Relaxed structures from a DFT study of these cases:
- tricarbonyl(trimethylenemethane)ruthenium adsorbed on a full inhibitor layer of HCOOH (bound by HCOOH + OH* → CHO2* + H2O; 4.1 per nm²) on amorphous SiO2 with 4.1 OH per nm²
- the reaction Ru(tmm)(CO)3 → Ru(tmm)(CO)2* + CO (Ru(tmm)(CO)3 = tricarbonyl(trimethylenemethane)ruthenium) at a full inhibitor layer of HCOOH (bound by HCOOH + OH* → CHO2* + H2O; 4.1 per nm²) on amorphous SiO2 with 4.1 OH per nm²
- the reaction [CHO2]* + Ru(tmm)(CO)3 → [CHO2]Ru(tmm)(CO)2* + CO (Ru(tmm)(CO)3 = tricarbonyl(trimethylenemethane)ruthenium) at a full inhibitor layer of HCOOH (bound by HCOOH + OH* → CHO2* + H2O; 4.1 per nm²) on amorphous SiO2 with 4.1 OH per nm²
- tricarbonyl(trimethylenemethane)ruthenium adsorbed on a full inhibitor layer of HCOOH (bound by HCOOH + OH* → CHO2* + H2O; 4.1 per nm²), less one molecule per cell, on amorphous SiO2 with 4.1 OH per nm²
- the reaction O-H* + Ru(tmm)(CO)3 → O-Ru(CO)3(tmm·H)* (Ru(tmm)(CO)3 = tricarbonyl(trimethylenemethane)ruthenium) at a full inhibitor layer of HCOOH (bound by HCOOH + OH* → CHO2* + H2O; 4.1 per nm²), less one molecule per cell, on amorphous SiO2 with 4.1 OH per nm²
- the reaction [CHO2]* + Ru(tmm)(CO)3 → [CHO2]Ru(tmm)(CO)2* + CO (Ru(tmm)(CO)3 = tricarbonyl(trimethylenemethane)ruthenium) at a full inhibitor layer of HCOOH (bound by HCOOH + OH* → CHO2* + H2O; 4.1 per nm²), less one molecule per cell, on amorphous SiO2 with 4.1 OH per nm²
- the reaction Ru(tmm)(CO)3 → Ru(tmm)(CO)2* + CO (Ru(tmm)(CO)3 = tricarbonyl(trimethylenemethane)ruthenium) at a full inhibitor layer of HCOOH (bound by HCOOH + OH* → CHO2* + H2O; 4.1 per nm²), less one molecule per cell, on amorphous SiO2 with 4.1 OH per nm²

They can include metastable forms and reference structures, such as a clean host or a free molecule. Learned potentials proposed many of the starting structures, and made any amorphous part.

A slab (C11H18O67RuSi29), relaxed in r2SCAN+rVV10 with the first 34 atoms held:
126
Lattice="12.0481 0 0 -0.1842 12.0409 0 0 0 30" pbc="T T F"
H 6.495 8.504 6
H 1.397 2.37 6.221
H 5.891 4.253 6.189
H 11.44 11.547 6.235
O 0.269 11.591 6.618
O 0.771 2.226 6.933
O 8.161 3.645 7.092
H 10.633 4.226 7.212
Si 6.606 3.958 7.436
Si 6.571 8.685 7.449
Si 0.771 0.764 7.654
O 7.192 10.182 7.744
H 2.94 4.14 7.884
Si 9.444 3.98 8.027
O 5.941 2.668 8.148
O 7.549 7.546 8.092
O 5.076 8.57 8.086
O 2.237 0.405 8.21
O 6.488 5.182 8.481
O 9.145 0.083 8.704
O 11.695 0.874 8.784
O 9.067 5.368 8.81
O 3.884 10.753 8.875
O 9.703 2.679 8.951
Si 7.654 6.183 8.968
Si 7.948 10.878 9.001
Si 3.326 0.06 9.346
Si 10.2 1.178 9.301
Si 4.285 9.267 9.312
O 8.806 9.659 9.647
O 2.968 8.441 9.835
O 6.863 11.426 10.101
O 5.329 9.28 10.562
O 2.308 11.819 10.685
Si 2.999 4.299 9.33
O 2.994 5.895 9.454
O 4.474 1.165 9.66
Si 5.355 2.523 9.666
O 4.371 3.751 9.983
O 1.791 3.603 10.159
O 7.321 6.436 10.53
Si 2.845 7.02 10.573
O 6.522 2.654 10.806
O 10.321 1.089 10.907
Si 9.214 9.479 11.21
O 1.406 6.786 11.29
O 10.707 9.985 11.472
O 11.727 3.259 11.573
O 4.136 7.022 11.568
Si 1.301 3.308 11.679
O 9.004 7.971 11.725
Si 7.111 11.477 11.705
O 9.038 3.176 11.786
Si 10.447 2.353 11.921
Si 4.959 8.393 11.911
Si 7.591 2.46 12.005
Si 7.662 7.092 11.96
Si 2.015 0.289 12.142
O 7.892 0.877 12.076
O 8.22 10.393 12.086
O 1.96 1.92 12.213
O 0.325 11.808 12.306
O 6.401 7.974 12.508
O 1.676 4.571 12.656
O 5.875 11.235 12.725
Si 1.172 6.118 12.756
Si 11.464 10.579 12.77
O 3.966 9.23 12.867
O 7.979 6.007 13.112
O 2.788 11.604 13.228
O 0.296 9.335 13.295
O 10.697 1.814 13.425
O 11.695 6.129 13.354
O 7.138 2.809 13.535
O 1.933 7.172 13.735
O 10.395 11.198 13.855
Si 3.349 10.27 13.952
Si 10.259 0.639 14.432
O 3.98 2.984 14.4
Si 1.173 8.48 14.363
Si 5.91 11.262 14.361
Si 8.323 6.185 14.685
O 8.714 0.928 14.797
Si 7.349 1.804 14.789
O 9.705 7.022 14.848
O 7.188 10.312 14.802
O 6.166 0.734 14.878
Si 11.25 6.609 14.856
O 2.28 9.506 14.896
O 4.557 10.654 14.945
O 5.591 5.635 15.095
O 1.017 0.291 15.226
C 3.36 3.348 15.3
O 8.621 4.813 15.442
O 7.193 7.169 15.416
O 0.072 7.869 15.388
C 5.92 6.728 15.466
H 10.609 3.653 15.709
H 7.917 4.236 15.787
O 10.99 0.829 15.906
O 11.65 5.403 15.904
H 5.242 7.482 15.886
C 11.578 4.087 15.971
H 8.544 9.509 16.05
C 7.736 10.251 16.029
C 0.257 0.609 16.097
O 7.303 2.708 16.165
O 0.464 3.404 16.336
O 2.849 6.895 16.532
C 2.628 5.759 16.584
Ru 2.54 3.921 16.907
O 7.392 10.922 16.962
H 0.527 0.745 17.147
C 7.612 2.244 17.43
H 7.581 1.149 17.506
H 5.154 3.359 17.649
H 3.667 1.388 17.701
C 2.895 2.033 18.101
C 4.348 3.947 18.069
O 7.864 3.005 18.306
H 4.639 4.924 18.436
H 1.996 1.539 18.453
C 3.263 3.26 18.724
C 2.195 4.119 19.119
H 1.261 3.676 19.446
H 2.431 5.093 19.528
